Crystal record: Fr4Mg2TeSe3 (Cm)

This crystal was modelled from Fr2MgS2 (Ibam; itself a constructed crystal) by replacing 75% of the S by Se in an ordered pattern, then replacing S by Te.

How was it computed?
We optimised the atoms and lattice with plane-wave r2SCAN in VASP, keeping the symmetry. We then ran the hybrid HSE06 (VASP) on the result. For comparison we relaxed it with PBEsol (VASP).

Computing times, on virtual CPUs of a shared Intel Xeon server
Method | k-points | One run
r2SCAN (VASP) | 5×5×5 | 4.2 min on 16 CPUs
PBEsol (VASP) | 5×5×5 | 3.4 min on 8 CPUs
MS2 (VASP) | 5×5×5 | 15 min on 4 CPUs
mTASK (VASP) | 5×5×5 | 11 min on 4 CPUs
PBEsol0 (VASP) | 3×3×3 | 11 min on 16 CPUs
HSE06 (VASP) | 3×3×3 | 10 min on 16 CPUs
One run is the wall time to compute the 10-atom cell from scratch, at fixed geometry with those k-points, plus any analysis of its bands, orbitals and charges, which differs between methods.

Spin-orbit coupling is left out of the properties listed below, though the crystal holds Te.

What does the calculation predict?
Method | Band gap (eV) | Formation energy (eV/atom) | Volume per atom (Å³) | Harmonic-mean electron mass (m_e)
r2SCAN | 2.34 | −1.379 | 41.23 | 0.231
HSE06 | 2.64 | n/a | n/a | n/a
PBEsol | 1.79 | −1.148 | 39.52 | 0.201

In r2SCAN the gap is indirect; the valence edge is mainly Se p and Te p; the conduction edge is mainly Fr s and Se s. mTASK in the program VASP disagrees on the band gap, giving 5.07 eV.

What is known of its stability?
At 0 K, the machine-learned potential PET-MAD-S 1.6 finds almost no stiffness against one strain.

Where are the atoms?
{"space_group": "Cm (No. 8)", "abc_angstrom": [16.461, 6.953, 7.944], "angles": [90, 114.91, 90], "sites": [["Mg", "4b", 0.4954, 0.2572, 0.9905], ["Te", "2a", 0.602, 0, 0.2762], ["Se", "2a", 0.4048, 0, 0.7421], ["Se", "2a", 0.9031, 0, 0.086], ["Se", "2a", 0.0914, 0, 0.9024], ["Fr", "2a", 0.8644, 0, 0.5206], ["Fr", "2a", 0.1477, 0, 0.4876], ["Fr", "2a", 0.6553, 0, 0.8186], ["Fr", "2a", 0.3405, 0, 0.1856]]}